Relaxed structures from a DFT study of cyclo[CH(CH2CH3)CH2CH2CH2CH2] adsorbed on Si-terminated NiSi2(111)

They can include metastable forms and reference structures, such as a clean host or a free molecule. Learned potentials proposed many of the starting structures, and made any amorphous part.

A slab (C7H14Ni36Si72), relaxed in rev-vdW-DF2 with the first 54 atoms held:
129
Lattice="11.5344 0 0 -5.7672 9.9891 0 0 0 30" pbc="T T F"
Si 0 2.22 6
Si 3.845 2.22 6
Si 7.69 2.22 6
Si -1.922 5.55 6
Si 1.922 5.55 6
Si 5.767 5.55 6
Si -3.845 8.879 6
Si 0 8.879 6
Si 3.845 8.879 6
Ni 1.922 1.11 6.785
Ni 5.767 1.11 6.785
Ni 9.612 1.11 6.785
Ni 0 4.44 6.785
Ni 3.845 4.44 6.785
Ni 7.69 4.44 6.785
Ni -1.922 7.769 6.785
Ni 1.922 7.769 6.785
Ni 5.767 7.769 6.785
Si 0 0 7.57
Si 3.845 0 7.57
Si 7.69 0 7.57
Si -1.922 3.33 7.57
Si 1.922 3.33 7.57
Si 5.767 3.33 7.57
Si -3.845 6.659 7.57
Si 0 6.659 7.57
Si 3.845 6.659 7.57
Si 1.922 1.11 9.139
Si 5.767 1.11 9.139
Si 9.612 1.11 9.139
Si 0 4.44 9.139
Si 3.845 4.44 9.139
Si 7.69 4.44 9.139
Si -1.922 7.769 9.139
Si 1.922 7.769 9.139
Si 5.767 7.769 9.139
Ni 0 0 9.924
Ni 3.845 0 9.924
Ni 7.69 0 9.924
Ni -1.922 3.33 9.924
Ni 1.922 3.33 9.924
Ni 5.767 3.33 9.924
Ni -3.845 6.659 9.924
Ni 0 6.659 9.924
Ni 3.845 6.659 9.924
Si 0 2.22 10.709
Si 3.845 2.22 10.709
Si 7.69 2.22 10.709
Si -1.922 5.55 10.709
Si 1.922 5.55 10.709
Si 5.767 5.55 10.709
Si -3.845 8.879 10.709
Si 0 8.879 10.709
Si 3.845 8.879 10.709
Si -1.888 3.309 12.271
Si 1.957 3.311 12.272
Si 5.802 3.31 12.271
Si -3.81 6.639 12.271
Si 0.035 6.64 12.272
Si 3.878 6.639 12.272
Si -5.734 9.97 12.271
Si -1.887 9.97 12.271
Si 1.957 9.97 12.271
Ni 0.036 2.199 13.065
Ni 3.883 2.2 13.063
Ni 7.727 2.198 13.066
Ni -1.885 5.527 13.063
Ni 1.959 5.528 13.067
Ni 5.804 5.527 13.064
Ni -3.808 8.858 13.06
Ni 0.038 8.859 13.064
Ni 3.881 8.858 13.065
Si 1.962 1.088 13.847
Si -1.883 7.746 13.846
Si 5.807 7.746 13.849
Si 5.807 1.088 13.853
Si 9.652 1.087 13.854
Si 0.039 4.417 13.854
Si 3.884 4.417 13.853
Si 7.729 4.417 13.852
Si 1.962 7.747 13.854
Si 0.054 2.189 15.445
Si 3.902 2.189 15.442
Si 7.746 2.188 15.446
Si -1.865 5.515 15.442
Si 1.978 5.518 15.448
Si 5.821 5.516 15.443
Si -3.789 8.849 15.437
Si 0.057 8.848 15.444
Si 3.898 8.847 15.443
Ni 1.978 1.079 16.15
Ni -1.868 7.738 16.148
Ni 5.824 1.079 16.161
Ni 9.667 1.078 16.162
Ni 0.055 4.407 16.163
Ni 3.901 4.408 16.161
Ni 7.746 4.407 16.16
Ni 1.978 7.738 16.162
Ni 5.823 7.736 16.155
Si -1.867 3.298 16.892
Si 1.979 3.296 16.886
Si 5.824 3.298 16.888
Si -3.789 6.628 16.868
Si 0.054 6.628 16.885
Si 3.902 6.629 16.889
Si -5.712 9.954 16.875
Si -1.868 9.96 16.879
Si 1.977 9.957 16.889
H -3.682 8.96 19.071
H 0.946 1.314 19.409
H -2.091 6.352 19.356
H -0.976 8.386 19.391
H 7.122 6.748 19.819
C -3.735 8.82 20.174
H 5.665 9.11 20.206
C -2.251 6.867 20.319
H 3.689 0.284 20.401
C -1.408 8.169 20.384
C 0.809 1.067 20.475
C -3.724 7.311 20.47
C -4.976 9.543 20.692
H -0.133 1.53 20.805
C -2.396 9.284 20.766
H 1.63 1.545 21.03
H -1.965 6.151 21.103
H -0.564 8.094 21.084
H -4.067 7.154 21.508
H -5.081 9.326 21.772
H -2.497 9.355 21.865

A slab (C7H14Ni36Si72), relaxed in rev-vdW-DF2 with the first 54 atoms held:
129
Lattice="11.5344 0 0 -5.7672 9.9891 0 0 0 30" pbc="T T F"
Si 0 2.22 6
Si 3.845 2.22 6
Si 7.69 2.22 6
Si -1.922 5.55 6
Si 1.922 5.55 6
Si 5.767 5.55 6
Si -3.845 8.879 6
Si 0 8.879 6
Si 3.845 8.879 6
Ni 1.922 1.11 6.785
Ni 5.767 1.11 6.785
Ni 9.612 1.11 6.785
Ni 0 4.44 6.785
Ni 3.845 4.44 6.785
Ni 7.69 4.44 6.785
Ni -1.922 7.769 6.785
Ni 1.922 7.769 6.785
Ni 5.767 7.769 6.785
Si 0 0 7.57
Si 3.845 0 7.57
Si 7.69 0 7.57
Si -1.922 3.33 7.57
Si 1.922 3.33 7.57
Si 5.767 3.33 7.57
Si -3.845 6.659 7.57
Si 0 6.659 7.57
Si 3.845 6.659 7.57
Si 1.922 1.11 9.139
Si 5.767 1.11 9.139
Si 9.612 1.11 9.139
Si 0 4.44 9.139
Si 3.845 4.44 9.139
Si 7.69 4.44 9.139
Si -1.922 7.769 9.139
Si 1.922 7.769 9.139
Si 5.767 7.769 9.139
Ni 0 0 9.924
Ni 3.845 0 9.924
Ni 7.69 0 9.924
Ni -1.922 3.33 9.924
Ni 1.922 3.33 9.924
Ni 5.767 3.33 9.924
Ni -3.845 6.659 9.924
Ni 0 6.659 9.924
Ni 3.845 6.659 9.924
Si 0 2.22 10.709
Si 3.845 2.22 10.709
Si 7.69 2.22 10.709
Si -1.922 5.55 10.709
Si 1.922 5.55 10.709
Si 5.767 5.55 10.709
Si -3.845 8.879 10.709
Si 0 8.879 10.709
Si 3.845 8.879 10.709
Si -1.889 3.309 12.27
Si 1.956 3.311 12.271
Si 5.801 3.309 12.271
Si -3.811 6.638 12.271
Si 0.034 6.639 12.272
Si 3.878 6.639 12.272
Si -5.735 9.97 12.271
Si -1.888 9.97 12.271
Si 1.956 9.97 12.27
Ni 0.036 2.199 13.064
Ni 3.881 2.199 13.065
Ni 7.725 2.198 13.066
Ni -1.886 5.526 13.062
Ni 1.959 5.528 13.067
Ni 5.803 5.527 13.064
Ni -3.809 8.858 13.059
Ni 0.037 8.858 13.064
Ni 3.879 8.858 13.063
Si 1.961 1.087 13.849
Si -1.884 7.746 13.845
Si 5.805 7.746 13.845
Si 5.806 1.087 13.853
Si 9.65 1.087 13.852
Si 0.039 4.417 13.853
Si 3.884 4.417 13.854
Si 7.729 4.416 13.852
Si 1.961 7.747 13.854
Si 0.054 2.189 15.443
Si 3.901 2.19 15.443
Si 7.745 2.186 15.446
Si -1.866 5.514 15.441
Si 1.978 5.517 15.448
Si 5.823 5.516 15.443
Si -3.788 8.846 15.436
Si 0.058 8.847 15.444
Si 3.898 8.846 15.442
Ni -1.865 7.736 16.147
Ni 5.824 7.737 16.147
Ni 1.977 1.078 16.155
Ni 5.823 1.078 16.161
Ni 9.666 1.077 16.16
Ni 0.056 4.406 16.161
Ni 3.901 4.407 16.162
Ni 7.746 4.405 16.16
Ni 1.978 7.737 16.163
Si -1.867 3.296 16.887
Si 1.978 3.295 16.889
Si 5.823 3.297 16.889
Si -3.786 6.626 16.876
Si 0.053 6.626 16.885
Si 3.902 6.628 16.885
Si -5.712 9.957 16.869
Si -1.87 9.959 16.872
Si 1.977 9.957 16.892
H -3.69 8.681 19.047
H 5.996 6.593 19.365
H -1.083 8.496 19.357
H 4.809 8.582 19.351
H 0.532 0.409 19.849
H 3.311 0.49 20.204
C -3.772 8.773 20.152
H -3.333 6.607 20.325
C 5.333 8.452 20.313
C 6.042 7.072 20.359
C -1.22 8.716 20.428
C -5.083 9.505 20.479
C -4.026 7.368 20.719
C -2.522 9.479 20.672
H -0.347 9.295 20.763
H -1.209 7.754 20.963
H 5.569 6.374 21.065
H 4.568 8.549 21.098
H -5.039 9.857 21.525
H -3.893 7.396 21.816
H -2.647 9.658 21.756

A slab (C7H14Ni36Si72), relaxed in rev-vdW-DF2 with the first 54 atoms held:
129
Lattice="11.5344 0 0 -5.7672 9.9891 0 0 0 30" pbc="T T F"
Si 0 2.22 6
Si 3.845 2.22 6
Si 7.69 2.22 6
Si -1.922 5.55 6
Si 1.922 5.55 6
Si 5.767 5.55 6
Si -3.845 8.879 6
Si 0 8.879 6
Si 3.845 8.879 6
Ni 1.922 1.11 6.785
Ni 5.767 1.11 6.785
Ni 9.612 1.11 6.785
Ni 0 4.44 6.785
Ni 3.845 4.44 6.785
Ni 7.69 4.44 6.785
Ni -1.922 7.769 6.785
Ni 1.922 7.769 6.785
Ni 5.767 7.769 6.785
Si 0 0 7.57
Si 3.845 0 7.57
Si 7.69 0 7.57
Si -1.922 3.33 7.57
Si 1.922 3.33 7.57
Si 5.767 3.33 7.57
Si -3.845 6.659 7.57
Si 0 6.659 7.57
Si 3.845 6.659 7.57
Si 1.922 1.11 9.139
Si 5.767 1.11 9.139
Si 9.612 1.11 9.139
Si 0 4.44 9.139
Si 3.845 4.44 9.139
Si 7.69 4.44 9.139
Si -1.922 7.769 9.139
Si 1.922 7.769 9.139
Si 5.767 7.769 9.139
Ni 0 0 9.924
Ni 3.845 0 9.924
Ni 7.69 0 9.924
Ni -1.922 3.33 9.924
Ni 1.922 3.33 9.924
Ni 5.767 3.33 9.924
Ni -3.845 6.659 9.924
Ni 0 6.659 9.924
Ni 3.845 6.659 9.924
Si 0 2.22 10.709
Si 3.845 2.22 10.709
Si 7.69 2.22 10.709
Si -1.922 5.55 10.709
Si 1.922 5.55 10.709
Si 5.767 5.55 10.709
Si -3.845 8.879 10.709
Si 0 8.879 10.709
Si 3.845 8.879 10.709
Si -1.888 3.309 12.271
Si 1.957 3.309 12.271
Si 5.802 3.31 12.272
Si -3.811 6.639 12.272
Si 0.034 6.638 12.272
Si 3.881 6.638 12.271
Si -5.733 9.969 12.271
Si -1.889 9.97 12.271
Si 1.958 9.97 12.271
Ni 0.037 2.197 13.066
Ni 3.881 2.199 13.065
Ni 7.728 2.198 13.066
Ni -1.886 5.526 13.063
Ni 1.961 5.527 13.063
Ni 5.805 5.527 13.068
Ni -3.809 8.858 13.064
Ni 0.037 8.858 13.06
Ni 3.884 8.857 13.064
Si 5.807 1.087 13.849
Si -1.883 7.746 13.846
Si 1.963 7.746 13.847
Si 1.962 1.087 13.853
Si 9.652 1.086 13.853
Si 0.04 4.416 13.85
Si 3.885 4.416 13.854
Si 7.729 4.416 13.855
Si 5.807 7.746 13.854
Si 0.056 2.186 15.445
Si 3.9 2.187 15.445
Si 7.746 2.188 15.447
Si -1.87 5.513 15.441
Si 1.983 5.513 15.441
Si -3.79 8.846 15.443
Si 0.056 8.848 15.437
Si 3.905 8.845 15.442
Si 5.824 5.516 15.45
Ni -1.865 7.736 16.148
Ni 1.978 1.077 16.161
Ni 5.824 1.075 16.154
Ni 9.669 1.076 16.161
Ni 0.056 4.406 16.156
Ni 3.901 4.405 16.163
Ni 7.746 4.405 16.165
Ni 1.981 7.734 16.151
Ni 5.824 7.736 16.162
Si -1.864 3.296 16.892
Si 1.976 3.297 16.889
Si 5.823 3.293 16.891
Si -3.786 6.628 16.889
Si 0.057 6.627 16.859
Si 3.899 6.627 16.89
Si -5.711 9.956 16.887
Si -1.866 9.956 16.881
Si 1.98 9.95 16.875
H -0.028 8.73 19.078
H -1.454 5.987 19.32
H 7.035 0.99 19.478
H -2.364 8.189 19.547
H 0.855 6.159 19.591
H 4.561 0.707 20.012
C -0.314 8.74 20.154
C -1.203 6.451 20.291
C -1.617 7.94 20.318
C 6.646 0.996 20.51
C 0.332 6.434 20.525
C 5.344 0.204 20.61
H 1.751 8.12 20.668
H 6.499 2.048 20.8
C 0.706 7.875 20.91
H -1.74 5.871 21.056
H 7.428 0.575 21.159
H 0.639 5.699 21.282
H -2.066 8.195 21.294
H 4.983 0.216 21.655
H 0.572 8.032 21.997

A slab (C7H14Ni36Si72), relaxed in rev-vdW-DF2 with the first 54 atoms held:
129
Lattice="11.5344 0 0 -5.7672 9.9891 0 0 0 30" pbc="T T F"
Si 0 2.22 6
Si 3.845 2.22 6
Si 7.69 2.22 6
Si -1.922 5.55 6
Si 1.922 5.55 6
Si 5.767 5.55 6
Si -3.845 8.879 6
Si 0 8.879 6
Si 3.845 8.879 6
Ni 1.922 1.11 6.785
Ni 5.767 1.11 6.785
Ni 9.612 1.11 6.785
Ni 0 4.44 6.785
Ni 3.845 4.44 6.785
Ni 7.69 4.44 6.785
Ni -1.922 7.769 6.785
Ni 1.922 7.769 6.785
Ni 5.767 7.769 6.785
Si 0 0 7.57
Si 3.845 0 7.57
Si 7.69 0 7.57
Si -1.922 3.33 7.57
Si 1.922 3.33 7.57
Si 5.767 3.33 7.57
Si -3.845 6.659 7.57
Si 0 6.659 7.57
Si 3.845 6.659 7.57
Si 1.922 1.11 9.139
Si 5.767 1.11 9.139
Si 9.612 1.11 9.139
Si 0 4.44 9.139
Si 3.845 4.44 9.139
Si 7.69 4.44 9.139
Si -1.922 7.769 9.139
Si 1.922 7.769 9.139
Si 5.767 7.769 9.139
Ni 0 0 9.924
Ni 3.845 0 9.924
Ni 7.69 0 9.924
Ni -1.922 3.33 9.924
Ni 1.922 3.33 9.924
Ni 5.767 3.33 9.924
Ni -3.845 6.659 9.924
Ni 0 6.659 9.924
Ni 3.845 6.659 9.924
Si 0 2.22 10.709
Si 3.845 2.22 10.709
Si 7.69 2.22 10.709
Si -1.922 5.55 10.709
Si 1.922 5.55 10.709
Si 5.767 5.55 10.709
Si -3.845 8.879 10.709
Si 0 8.879 10.709
Si 3.845 8.879 10.709
Si -1.887 3.311 12.271
Si 1.957 3.31 12.271
Si 5.801 3.311 12.271
Si -3.81 6.64 12.272
Si 0.034 6.639 12.271
Si 3.879 6.639 12.271
Si -5.731 9.969 12.271
Si -1.889 9.969 12.272
Si 1.957 9.968 12.272
Ni 0.039 2.199 13.064
Ni 3.881 2.199 13.064
Ni 7.727 2.199 13.06
Ni -1.884 5.529 13.065
Ni 1.96 5.528 13.066
Ni 5.803 5.529 13.064
Ni -3.807 8.857 13.068
Ni 0.036 8.857 13.063
Ni 3.883 8.857 13.063
Si 5.807 1.087 13.847
Si 9.652 1.087 13.848
Si 7.729 4.418 13.848
Si 1.962 1.087 13.854
Si 0.04 4.417 13.853
Si 3.884 4.417 13.853
Si -1.883 7.746 13.855
Si 1.962 7.747 13.851
Si 5.807 7.746 13.854
Si 0.059 2.187 15.442
Si 3.9 2.188 15.443
Si 7.746 2.19 15.437
Si -1.866 5.519 15.446
Si 1.978 5.518 15.445
Si 5.822 5.519 15.444
Si 0.052 8.845 15.442
Si 3.904 8.844 15.442
Si -3.788 8.847 15.45
Ni 5.824 1.078 16.149
Ni 1.979 1.078 16.162
Ni 9.67 1.077 16.152
Ni 0.057 4.407 16.16
Ni 3.9 4.408 16.16
Ni 7.746 4.407 16.152
Ni -1.866 7.736 16.165
Ni 1.978 7.737 16.158
Ni 5.823 7.737 16.163
Si -1.865 3.293 16.875
Si 1.979 3.298 16.887
Si 5.823 3.299 16.878
Si -3.79 6.624 16.889
Si 0.057 6.628 16.892
Si 3.899 6.628 16.89
Si -5.713 9.958 16.89
Si -1.863 9.959 16.89
Si 1.979 9.958 16.863
H 7.676 2.213 19.071
H -2.564 4.476 19.435
H 0.491 9.448 19.388
H 5.345 1.665 19.549
H 2.801 9.662 19.624
H 6.491 4.194 19.953
C 7.39 2.245 20.146
C 6.092 1.44 20.328
C 0.749 9.943 20.34
C 8.57 4.504 20.463
C 7.271 3.708 20.569
C 2.286 9.944 20.56
H 9.46 1.653 20.674
H -3.119 5.561 20.727
C 8.416 1.404 20.92
H -2.187 4.101 21.13
H 0.225 9.384 21.129
H 5.639 1.718 21.296
H 2.608 9.222 21.324
H 6.9 3.741 21.61
H 8.279 1.58 22.003

A slab (C7H14Ni36Si72), relaxed in rev-vdW-DF2 with the first 54 atoms held:
129
Lattice="11.5344 0 0 -5.7672 9.9891 0 0 0 30" pbc="T T F"
Si 0 2.22 6
Si 3.845 2.22 6
Si 7.69 2.22 6
Si -1.922 5.55 6
Si 1.922 5.55 6
Si 5.767 5.55 6
Si -3.845 8.879 6
Si 0 8.879 6
Si 3.845 8.879 6
Ni 1.922 1.11 6.785
Ni 5.767 1.11 6.785
Ni 9.612 1.11 6.785
Ni 0 4.44 6.785
Ni 3.845 4.44 6.785
Ni 7.69 4.44 6.785
Ni -1.922 7.769 6.785
Ni 1.922 7.769 6.785
Ni 5.767 7.769 6.785
Si 0 0 7.57
Si 3.845 0 7.57
Si 7.69 0 7.57
Si -1.922 3.33 7.57
Si 1.922 3.33 7.57
Si 5.767 3.33 7.57
Si -3.845 6.659 7.57
Si 0 6.659 7.57
Si 3.845 6.659 7.57
Si 1.922 1.11 9.139
Si 5.767 1.11 9.139
Si 9.612 1.11 9.139
Si 0 4.44 9.139
Si 3.845 4.44 9.139
Si 7.69 4.44 9.139
Si -1.922 7.769 9.139
Si 1.922 7.769 9.139
Si 5.767 7.769 9.139
Ni 0 0 9.924
Ni 3.845 0 9.924
Ni 7.69 0 9.924
Ni -1.922 3.33 9.924
Ni 1.922 3.33 9.924
Ni 5.767 3.33 9.924
Ni -3.845 6.659 9.924
Ni 0 6.659 9.924
Ni 3.845 6.659 9.924
Si 0 2.22 10.709
Si 3.845 2.22 10.709
Si 7.69 2.22 10.709
Si -1.922 5.55 10.709
Si 1.922 5.55 10.709
Si 5.767 5.55 10.709
Si -3.845 8.879 10.709
Si 0 8.879 10.709
Si 3.845 8.879 10.709
Si -1.889 3.309 12.272
Si 1.957 3.308 12.272
Si 5.804 3.308 12.271
Si -3.809 6.639 12.27
Si 0.034 6.64 12.271
Si 3.881 6.64 12.271
Si -5.732 9.968 12.271
Si -1.887 9.968 12.271
Si 1.958 9.969 12.272
Ni 0.037 2.196 13.063
Ni 3.884 2.196 13.062
Ni 7.728 2.197 13.069
Ni -1.886 5.528 13.065
Ni 1.96 5.528 13.06
Ni 5.807 5.527 13.063
Ni -3.807 8.856 13.066
Ni 0.037 8.857 13.066
Ni 3.884 8.857 13.066
Si 1.963 1.086 13.85
Si 0.04 4.416 13.847
Si 3.886 4.416 13.846
Si 1.963 7.746 13.849
Si 5.808 1.086 13.854
Si 9.653 1.086 13.855
Si 7.73 4.416 13.854
Si -1.882 7.745 13.854
Si 5.808 7.745 13.853
Si 0.053 2.183 15.441
Si 3.906 2.182 15.44
Si -1.866 5.516 15.444
Si 1.98 5.518 15.436
Si 5.828 5.514 15.441
Si -3.788 8.845 15.445
Si 0.056 8.846 15.446
Si 3.903 8.847 15.447
Si 7.747 2.185 15.451
Ni 0.058 4.406 16.149
Ni 1.98 1.075 16.155
Ni 5.825 1.075 16.163
Ni 9.67 1.075 16.165
Ni 3.905 4.404 16.15
Ni 7.748 4.405 16.163
Ni -1.866 7.736 16.162
Ni 1.98 7.734 16.154
Ni 5.826 7.735 16.16
Si -1.862 3.297 16.89
Si 1.981 3.296 16.857
Si 5.823 3.297 16.89
Si -3.787 6.625 16.887
Si 0.058 6.625 16.883
Si 3.905 6.62 16.873
Si -5.708 9.955 16.891
Si -1.867 9.956 16.89
Si 1.979 9.951 16.891
H 1.968 5.402 19.066
H 0.578 2.636 19.338
H 3.243 7.673 19.45
H 2.891 2.837 19.552
H -0.348 4.829 19.579
H 0.787 7.351 20.034
C 1.706 5.404 20.148
C 0.847 3.104 20.301
C 0.416 4.588 20.337
C 2.387 3.106 20.499
C 2.878 7.664 20.491
H 3.79 4.807 20.611
C 1.589 6.854 20.613
H 2.726 8.71 20.796
C 2.753 4.55 20.877
H 0.335 2.52 21.079
H 3.68 7.245 21.118
H 2.72 2.372 21.247
H -0.017 4.838 21.321
H 1.249 6.856 21.666
H 2.643 4.704 21.967
